Relaxed structures from a DFT study of the Σ17 (410)[001] symmetric tilt grain boundary in diamond-cubic Si

They can include metastable forms and reference structures, such as a clean host or a free molecule. Learned potentials proposed many of the starting structures, and made any amorphous part.

One form of the boundary (Si96), relaxed in r2SCAN:
96
Lattice="5.4442 0 0 -2.7221 11.2236 0 0 0 31.8598" pbc="T T T"
Si 3.819 2.29 0.285
Si 2.508 6.573 0.506
Si -1.588 10.854 0.817
Si -0.206 3.925 1.203
Si 1.161 8.192 1.572
Si 2.479 1.248 1.897
Si 3.891 5.592 2.163
Si 2.514 9.882 2.505
Si 1.117 2.898 2.876
Si -0.214 7.228 3.201
Si 3.849 0.271 3.541
Si 2.513 4.563 3.794
Si -1.569 8.906 4.162
Si -0.234 1.904 4.55
Si 1.183 6.226 4.796
Si -0.211 10.517 5.221
Si 3.841 3.577 5.478
Si 2.514 7.911 5.795
Si 1.099 0.89 6.24
Si -0.211 5.25 6.393
Si 1.152 9.516 6.875
Si 2.475 2.561 7.129
Si -1.485 6.966 7.384
Si 1.111 4.254 8.029
Si 2.515 11.076 7.983
Si -0.187 8.594 8.581
Si 3.774 1.503 8.802
Si 2.518 5.96 8.87
Si -0.349 3.231 9.571
Si -1.573 10.13 9.794
Si 1.291 7.527 10.082
Si 3.781 4.894 10.463
Si 2.415 0.764 10.628
Si 0.97 2.523 11.324
Si 0.15 6.026 11.409
Si 2.818 8.704 11.526
Si 1.962 4.547 11.95
Si 3.374 0.474 12.775
Si -1.221 7.166 12.874
Si -0.283 2.053 13.224
Si 1.657 9.668 13.398
Si 2.955 5.397 13.877
Si 1.577 0.987 14.258
Si 0.222 8.089 14.467
Si 4.294 3.662 14.769
Si -2.442 10.504 15.165
Si 1.527 6.358 15.464
Si 2.903 2.075 15.856
Si -1.097 8.934 16.215
Si 0.214 4.65 16.436
Si 4.31 0.369 16.747
Si 2.928 7.298 17.133
Si 1.561 3.032 17.502
Si 0.244 9.976 17.827
Si -1.168 5.631 18.093
Si 0.208 1.342 18.435
Si 1.605 8.325 18.806
Si 2.937 3.995 19.13
Si -1.127 10.953 19.471
Si 0.209 6.661 19.724
Si 4.291 2.318 20.092
Si 2.956 9.32 20.48
Si 1.539 4.998 20.726
Si 2.934 0.706 21.151
Si -1.119 7.647 21.408
Si 0.208 3.313 21.725
Si 1.623 10.333 22.17
Si 2.933 5.974 22.323
Si 1.57 1.707 22.805
Si 0.247 8.663 23.059
Si 4.208 4.258 23.313
Si 0.208 0.147 23.913
Si 1.611 6.97 23.959
Si 2.909 2.63 24.511
Si -1.052 9.721 24.732
Si 0.204 5.263 24.8
Si 3.071 7.993 25.501
Si 4.295 1.094 25.723
Si 1.432 3.696 26.012
Si -1.059 6.329 26.393
Si 0.307 10.46 26.557
Si 2.572 5.197 27.339
Si 1.752 8.7 27.254
Si -0.096 2.519 27.456
Si 0.761 6.677 27.88
Si -0.652 10.75 28.705
Si 3.943 4.058 28.804
Si 3.005 9.171 29.153
Si 1.065 1.555 29.328
Si -0.233 5.826 29.807
Si 1.145 10.237 30.188
Si 2.5 3.134 30.397
Si -1.572 7.562 30.699
Si 5.164 0.72 31.095
Si 1.195 4.866 31.394
Si -0.181 9.148 31.786

One form of the boundary (Si92), relaxed in r2SCAN:
92
Lattice="5.4442 0 0 -2.7221 11.2236 0 0 0 30.7227" pbc="T T T"
Si -0.515 6.657 0.293
Si 0.862 10.964 0.549
Si 2.209 4.03 0.884
Si -1.897 8.293 1.261
Si 4.967 1.402 1.493
Si 0.845 5.648 1.955
Si -0.523 9.971 2.179
Si 3.628 3.08 2.467
Si 2.25 7.243 2.962
Si 0.861 0.428 3.165
Si -0.549 4.7 3.64
Si 0.826 8.89 3.774
Si 2.259 2.14 4.06
Si 2.157 10.537 4.695
Si 3.553 6.332 4.79
Si 0.9 3.716 5.21
Si 3.583 1.007 5.582
Si -0.452 8.087 5.568
Si -1.866 9.76 6.384
Si 2.017 5.392 6.493
Si -0.044 2.096 6.592
Si 1.833 0.539 7.094
Si 0.821 7.281 7.408
Si 2.655 8.696 8.233
Si 4.277 2.665 8.515
Si 2.538 4.333 8.581
Si 3.111 0.705 9.085
Si -0.882 7.489 9.16
Si 0.661 3.326 9.775
Si 1.75 10.155 9.885
Si 3.352 5.796 10.252
Si 1.813 1.57 10.791
Si 0.398 8.519 10.895
Si -0.731 4.278 11.404
Si -2.307 11.109 11.609
Si 1.862 6.856 11.831
Si 3.276 2.6 12.329
Si -0.908 9.487 12.593
Si 0.568 5.265 13.025
Si 4.573 0.913 13.304
Si 3.196 7.826 13.555
Si 1.914 3.59 13.982
Si 0.462 10.492 14.24
Si -0.86 6.215 14.619
Si 0.523 1.932 14.939
Si 1.833 8.837 15.202
Si 3.238 4.567 15.655
Si 1.86 0.259 15.91
Si 0.513 7.194 16.245
Si 4.619 2.931 16.622
Si -2.245 9.822 16.854
Si 1.877 5.576 17.316
Si 3.245 1.252 17.54
Si -0.906 8.143 17.828
Si 0.472 3.981 18.323
Si 1.861 10.795 18.527
Si 3.272 6.523 19.001
Si 1.896 2.334 19.135
Si 0.463 9.084 19.422
Si 0.566 0.687 20.056
Si -0.831 4.892 20.152
Si 1.822 7.507 20.571
Si 3.174 3.137 20.929
Si -0.861 10.217 20.944
Si 4.588 1.463 21.746
Si 0.705 5.831 21.854
Si 2.766 9.128 21.954
Si 0.889 10.685 22.455
Si 1.901 3.943 22.77
Si 0.067 2.527 23.595
Si 0.184 6.891 23.942
Si -1.555 8.558 23.876
Si -0.389 10.518 24.446
Si 3.604 3.735 24.521
Si 2.061 7.898 25.136
Si 0.972 1.069 25.247
Si -0.63 5.428 25.613
Si 0.909 9.653 26.153
Si 2.324 2.705 26.257
Si 3.453 6.946 26.766
Si 5.03 0.114 26.97
Si 0.86 4.368 27.193
Si -0.554 8.623 27.69
Si 3.63 1.736 27.954
Si 2.155 5.959 28.387
Si -1.851 10.311 28.665
Si -0.474 3.398 28.916
Si 0.808 7.634 29.344
Si 2.26 0.732 29.602
Si 3.582 5.008 29.98
Si 2.199 9.291 30.3
Si 0.889 2.386 30.564

One form of the boundary (Si92), relaxed in r2SCAN:
92
Lattice="5.4442 0 0 -2.7221 11.2236 0 0 0 30.4146" pbc="T T T"
Si 2.194 8.556 0.23
Si 0.887 1.664 0.513
Si -0.541 5.944 0.908
Si 0.856 10.234 1.208
Si 2.234 3.324 1.528
Si 3.491 7.558 1.929
Si 4.979 0.659 2.157
Si 0.861 4.957 2.534
Si -0.581 9.239 2.797
Si 3.692 2.359 3.112
Si 2.155 6.556 3.667
Si -1.877 10.9 3.853
Si -0.418 3.999 4.233
Si 0.636 8.22 4.486
Si 2.308 1.382 4.674
Si 3.617 5.543 5.338
Si 2.013 9.861 5.367
Si 1.117 3.043 5.781
Si 3.576 0.374 6.333
Si -0.771 7.403 6.268
Si 0 1.598 7.161
Si 2.722 4.295 7.161
Si 2.722 8.589 7.161
Si 1.868 0.374 7.988
Si 0.771 7.403 8.053
Si 4.327 3.043 8.54
Si 1.827 5.543 8.983
Si -2.013 9.861 8.954
Si 3.136 1.382 9.647
Si -0.636 8.22 9.835
Si 0.418 3.999 10.088
Si 1.877 10.9 10.468
Si 3.289 6.556 10.654
Si 1.752 2.359 11.209
Si 0.581 9.239 11.524
Si -0.861 4.957 11.787
Si 0.465 0.659 12.164
Si 1.953 7.558 12.392
Si 3.21 3.324 12.793
Si -0.856 10.234 13.113
Si 0.541 5.944 13.413
Si 4.557 1.664 13.808
Si 3.251 8.556 14.091
Si 1.895 4.308 14.455
Si 3.203 0 14.764
Si -0.827 6.916 15.073
Si 0.529 2.668 15.437
Si 1.835 9.56 15.721
Si 3.264 5.279 16.115
Si 1.866 0.99 16.415
Si 0.488 7.899 16.735
Si -0.769 3.666 17.137
Si -2.257 10.565 17.364
Si 1.861 6.266 17.741
Si 3.303 1.985 18.004
Si -0.97 8.865 18.32
Si 0.567 4.667 18.874
Si 4.599 0.324 19.061
Si 3.14 7.224 19.441
Si 2.086 3.004 19.693
Si 0.414 9.842 19.882
Si -0.895 5.68 20.545
Si 0.709 1.363 20.574
Si 1.605 8.181 20.989
Si 3.493 3.82 21.476
Si -0.854 10.85 21.541
Si 0 2.635 22.368
Si 0 6.929 22.368
Si 2.722 9.626 22.368
Si 0.854 10.85 23.195
Si 1.951 3.82 23.26
Si -1.605 8.181 23.747
Si 4.735 1.363 24.162
Si 0.895 5.68 24.19
Si -0.414 9.842 24.854
Si 3.358 3.004 25.043
Si 2.304 7.224 25.295
Si 0.845 0.324 25.675
Si -0.567 4.667 25.861
Si 0.97 8.865 26.416
Si 2.141 1.985 26.731
Si 3.583 6.266 26.995
Si 2.257 10.565 27.371
Si 0.769 3.666 27.599
Si -0.488 7.899 28.001
Si 3.578 0.99 28.32
Si 2.181 5.279 28.62
Si -1.835 9.56 29.015
Si -0.529 2.668 29.299
Si 0.827 6.916 29.662
Si 2.241 0 29.971
Si 3.549 4.308 30.281

One form of the boundary (Si186), relaxed in r2SCAN:
186
Lattice="10.8885 0 0 2.7221 11.2236 0 0 0 31.2315" pbc="T T T"
Si 8.263 5.635 0.009
Si 2.807 5.589 0.065
Si 6.868 9.911 0.313
Si 12.391 9.906 0.348
Si 5.542 3.008 0.705
Si 10.991 2.954 0.739
Si 9.649 7.248 1.04
Si 4.21 7.256 0.989
Si 2.814 0.312 1.394
Si 8.282 0.303 1.352
Si 1.436 4.609 1.731
Si 6.904 4.658 1.668
Si 8.282 8.938 1.915
Si 2.925 8.948 1.972
Si 4.148 1.999 2.321
Si 9.624 1.921 2.407
Si 5.526 6.278 2.703
Si 10.979 6.267 2.741
Si 9.603 10.578 2.97
Si 4.249 10.569 3.126
Si 8.241 3.629 3.291
Si 2.74 3.57 3.379
Si 12.431 7.969 3.545
Si 6.979 7.957 3.566
Si 5.574 1.094 3.931
Si 10.965 0.94 4.142
Si 4.076 5.23 4.322
Si 9.566 5.196 4.363
Si 11.001 9.522 4.527
Si 5.762 9.595 4.705
Si 6.796 2.844 4.966
Si 1.38 2.648 5.114
Si 2.791 6.944 5.238
Si 8.202 6.892 5.253
Si 9.405 0.019 5.697
Si 4.418 0.133 5.701
Si 10.845 4.283 6.149
Si 5.369 4.405 6.111
Si 10.103 7.999 6.073
Si 4.63 8.145 6.17
Si 8.016 1.672 6.539
Si 2.853 1.619 6.637
Si 11.864 6.398 6.718
Si 6.38 6.474 6.743
Si 6.242 0.269 7.363
Si 9.538 3.068 7.849
Si 4.073 3.254 7.839
Si 3.625 9.425 7.83
Si 12.249 10.181 7.842
Si 9.985 9.415 7.858
Si 1.931 0.268 8.329
Si 7.249 6.429 8.933
Si 5.311 1.632 9.045
Si 1.727 6.44 8.985
Si 11.043 1.66 9.159
Si 8.236 4.307 9.536
Si 8.975 8.134 9.518
Si 2.771 4.379 9.582
Si 3.514 8.008 9.613
Si 9.642 0.014 9.987
Si 3.756 0.139 9.99
Si 5.429 6.897 10.424
Si 10.798 6.937 10.463
Si 6.782 2.671 10.566
Si 1.375 2.821 10.735
Si 7.855 9.599 10.979
Si 2.6 9.517 11.162
Si 4.09 5.215 11.349
Si 9.487 5.21 11.343
Si 8.086 0.955 11.533
Si 2.597 1.078 11.77
Si 6.63 7.968 12.112
Si 12.068 7.957 12.153
Si 5.411 3.562 12.317
Si 10.829 3.639 12.393
Si 9.369 10.575 12.56
Si 3.999 10.572 12.717
Si 2.644 6.271 12.983
Si 8.071 6.273 12.951
Si 9.438 1.934 13.255
Si 4.011 1.986 13.392
Si 10.693 8.953 13.725
Si 5.321 8.933 13.764
Si 6.716 4.617 13.952
Si 1.277 4.651 14.029
Si 5.365 0.305 14.307
Si 10.761 0.309 14.322
Si 9.397 7.241 14.657
Si 3.966 7.262 14.692
Si 8.083 2.97 14.916
Si 2.606 2.991 15.016
Si 6.728 9.903 15.363
Si 12.124 9.913 15.352
Si 5.348 5.588 15.625
Si 10.803 5.635 15.681
Si 6.743 1.313 15.929
Si 1.22 1.317 15.964
Si 8.069 8.215 16.321
Si 2.62 8.27 16.355
Si 9.401 3.967 16.604
Si 3.962 3.976 16.655
Si 5.328 10.92 16.968
Si 10.797 10.912 17.01
Si 6.707 6.566 17.284
Si 12.175 6.614 17.346
Si 5.329 2.285 17.531
Si 10.686 2.275 17.587
Si 9.463 9.224 17.937
Si 3.987 9.302 18.023
Si 8.085 4.945 18.319
Si 2.632 4.957 18.357
Si 4.008 0.645 18.586
Si 9.362 0.654 18.741
Si 5.37 7.594 18.907
Si 10.871 7.654 18.995
Si 1.179 3.254 19.161
Si 6.631 3.267 19.182
Si 8.036 10.129 19.547
Si 2.646 10.284 19.758
Si 9.534 5.993 19.938
Si 4.045 6.027 19.979
Si 2.609 1.702 20.143
Si 7.849 1.629 20.32
Si 6.815 8.38 20.582
Si 12.23 8.576 20.729
Si 5.409 4.332 20.868
Si 10.82 4.28 20.854
Si 9.192 11.09 21.317
Si 4.206 11.204 21.313
Si 3.508 3.225 21.689
Si 8.242 6.818 21.727
Si 8.981 3.079 21.785
Si 2.766 6.941 21.765
Si 5.595 9.552 22.155
Si 1.746 4.826 22.334
Si 10.758 9.604 22.252
Si 7.231 4.749 22.358
Si 7.369 10.955 22.978
Si 9.986 1.799 23.446
Si 1.362 1.043 23.457
Si 3.625 1.808 23.473
Si 9.538 7.97 23.455
Si 4.073 8.156 23.465
Si 11.68 10.956 23.945
Si 6.362 4.795 24.548
Si 11.884 4.783 24.601
Si 8.299 9.592 24.661
Si 2.567 9.563 24.774
Si 4.635 3.089 25.134
Si 10.096 3.216 25.229
Si 10.839 6.845 25.198
Si 5.374 6.917 25.152
Si 9.855 11.085 25.606
Si 3.968 11.21 25.602
Si 8.182 4.326 26.039
Si 2.813 4.287 26.079
Si 6.829 8.552 26.182
Si 12.235 8.402 26.351
Si 5.756 1.624 26.595
Si 11.011 1.707 26.777
Si 4.123 6.013 26.959
Si 9.521 6.008 26.964
Si 5.525 10.269 27.148
Si 11.013 10.146 27.385
Si 6.981 3.255 27.727
Si 1.543 3.266 27.769
Si 8.2 7.662 27.933
Si 2.782 7.585 28.009
Si 4.241 0.649 28.175
Si 9.612 0.651 28.333
Si 5.54 4.95 28.567
Si 10.966 4.952 28.599
Si 4.173 9.29 28.871
Si 9.599 9.237 29.008
Si 2.918 2.27 29.341
Si 8.29 2.291 29.379
Si 6.895 6.606 29.568
Si 12.334 6.573 29.645
Si 2.85 10.914 29.938
Si 8.246 10.918 29.923
Si 4.213 3.983 30.272
Si 9.645 3.962 30.308
Si 5.528 8.254 30.532
Si 11.004 8.233 30.631
Si 1.487 1.31 30.968
Si 6.883 1.32 30.978

The cleaved cell (Si96), relaxed in r2SCAN:
96
Lattice="5.4442 0 0 -2.7221 11.2236 0 0 0 44.8598" pbc="T T F"
Si 0.732 3.367 7.071
Si 1.94 9.037 7.239
Si 3.384 7.24 7.453
Si 2.559 5.018 7.776
Si 1.268 1.466 8.273
Si 0.129 7.883 8.314
Si 4.37 3.733 8.638
Si -2.524 10.561 8.852
Si 1.447 6.283 9.452
Si 3.07 2.005 9.642
Si -1.106 9.025 9.979
Si 0.157 4.625 10.446
Si 4.343 0.301 10.61
Si 2.92 7.371 10.971
Si 1.604 2.977 11.298
Si 0.243 9.943 11.677
Si -1.208 5.691 12.014
Si 0.256 1.307 12.267
Si 1.6 8.321 12.683
Si 2.918 3.995 12.973
Si -1.112 10.93 13.33
Si 0.208 6.672 13.623
Si 4.31 2.321 13.909
Si 2.959 9.318 14.349
Si 1.521 4.98 14.586
Si 2.953 0.711 14.991
Si -1.122 7.654 15.294
Si 0.2 3.301 15.579
Si 1.629 10.344 16.032
Si 2.933 5.965 16.177
Si 1.578 1.707 16.651
Si 0.251 8.677 16.93
Si 4.205 4.252 17.171
Si 0.217 0.156 17.772
Si 1.609 6.97 17.813
Si 2.907 2.634 18.369
Si -1.048 9.732 18.6
Si 0.203 5.266 18.655
Si 3.074 7.999 19.353
Si 4.3 1.105 19.584
Si 1.432 3.705 19.873
Si -1.057 6.338 20.247
Si 0.314 10.473 20.421
Si 1.757 8.71 21.108
Si 2.576 5.207 21.197
Si -0.092 2.528 21.321
Si 0.765 6.689 21.732
Si -0.644 10.762 22.571
Si 3.947 4.068 22.664
Si 3.014 9.182 23.007
Si 1.073 1.564 23.195
Si -0.228 5.837 23.659
Si 1.154 10.243 24.051
Si 2.506 3.144 24.262
Si -1.563 7.572 24.553
Si 5.172 0.722 24.963
Si 1.202 4.879 25.247
Si -0.171 9.15 25.651
Si 3.829 2.293 26.011
Si 2.515 6.582 26.22
Si -1.579 10.849 26.544
Si -0.202 3.941 26.915
Si 1.169 8.185 27.302
Si 2.482 1.246 27.619
Si 3.892 5.602 27.882
Si 2.528 9.865 28.236
Si 1.13 2.918 28.578
Si -0.206 7.218 28.933
Si 3.862 0.256 29.253
Si 2.518 4.579 29.522
Si -1.556 8.882 29.904
Si -0.244 1.926 30.221
Si 1.166 6.208 30.553
Si -0.194 10.503 30.941
Si 3.858 3.594 31.198
Si 2.526 7.863 31.536
Si 1.128 0.944 31.864
Si -0.201 5.222 32.194
Si 1.184 9.476 32.589
Si 2.453 2.624 32.83
Si -1.55 6.871 33.178
Si 2.54 11.144 33.544
Si 1.128 4.287 33.896
Si -0.176 8.462 34.24
Si 3.809 1.557 34.405
Si 2.544 5.955 34.876
Si -1.449 10.165 35.205
Si -0.343 3.204 35.413
Si 1.128 7.498 35.998
Si 2.58 0.662 36.214
Si 3.782 4.813 36.54
Si 2.195 9.626 36.579
Si 0.769 1.943 37.087
Si 1.594 4.168 37.404
Si 0.152 5.967 37.607
Si 4.382 0.298 37.789

The cleaved cell (Si96), relaxed in r2SCAN:
96
Lattice="5.4442 0 0 -2.7221 11.2236 0 0 0 44.8598" pbc="T T F"
Si -1.668 7.653 7.068
Si -0.159 2.104 7.243
Si 3.843 0.302 7.439
Si 1.948 9.302 7.761
Si 1.656 0.942 8.3
Si 3.241 5.763 8.284
Si 0.137 8.021 8.637
Si 4.31 3.635 8.856
Si -2.383 10.558 9.434
Si 1.442 6.308 9.661
Si 2.895 2.081 9.965
Si -1.088 8.916 10.448
Si 0.167 4.601 10.618
Si 4.312 0.416 10.951
Si 2.897 7.294 11.319
Si 1.542 2.993 11.658
Si 0.265 9.983 12.024
Si -1.2 5.619 12.267
Si 0.198 1.345 12.654
Si 1.598 8.325 13.01
Si 2.91 3.98 13.296
Si -1.132 10.949 13.663
Si 0.188 6.657 13.902
Si 4.272 2.327 14.291
Si 2.959 9.316 14.676
Si 1.52 4.993 14.9
Si 2.923 0.709 15.345
Si -1.129 7.641 15.6
Si 0.191 3.323 15.919
Si 1.614 10.337 16.359
Si 2.917 5.971 16.505
Si 1.554 1.715 16.994
Si 0.239 8.666 17.247
Si 4.192 4.266 17.508
Si 0.197 0.156 18.103
Si 1.597 6.972 18.145
Si 2.894 2.641 18.704
Si -1.062 9.731 18.918
Si 0.188 5.275 18.994
Si 3.059 8.004 19.683
Si 4.282 1.106 19.917
Si 1.418 3.71 20.207
Si -1.072 6.347 20.585
Si 0.297 10.473 20.748
Si 1.744 8.715 21.438
Si 2.56 5.213 21.532
Si -0.106 2.53 21.652
Si 0.75 6.697 22.067
Si -0.659 10.76 22.901
Si 3.932 4.071 22.994
Si 2.999 9.183 23.339
Si 1.059 1.564 23.524
Si -0.245 5.841 23.991
Si 1.14 10.242 24.382
Si 2.493 3.145 24.591
Si -1.584 7.572 24.888
Si 5.16 0.721 25.293
Si 1.186 4.882 25.574
Si -0.186 9.148 25.981
Si 3.817 2.295 26.339
Si 2.493 6.581 26.559
Si -1.589 10.848 26.874
Si -0.215 3.947 27.241
Si 1.141 8.182 27.641
Si 2.474 1.248 27.948
Si 3.873 5.599 28.218
Si 2.51 9.86 28.557
Si 1.122 2.927 28.897
Si -0.238 7.215 29.279
Si 3.862 0.257 29.576
Si 2.509 4.576 29.868
Si -1.601 8.881 30.245
Si -0.239 1.935 30.537
Si 1.143 6.202 30.89
Si -0.212 10.499 31.243
Si 3.863 3.585 31.54
Si 2.463 7.87 31.886
Si 1.155 0.963 32.159
Si -0.196 5.203 32.549
Si 1.092 9.487 32.941
Si 2.48 2.623 33.195
Si -1.58 6.852 33.482
Si 2.52 11.167 33.769
Si 1.146 4.262 34.263
Si -0.324 8.473 34.61
Si 3.871 1.55 34.758
Si 2.575 5.948 35.233
Si -1.696 10.21 35.537
Si -0.178 3.084 35.852
Si 1.17 7.628 36.279
Si 2.729 0.353 36.427
Si 4.022 4.853 36.854
Si 1.834 9.854 36.934
Si 1.305 2.088 37.466
Si 2.002 4.24 37.792
Si 0.416 5.955 37.78
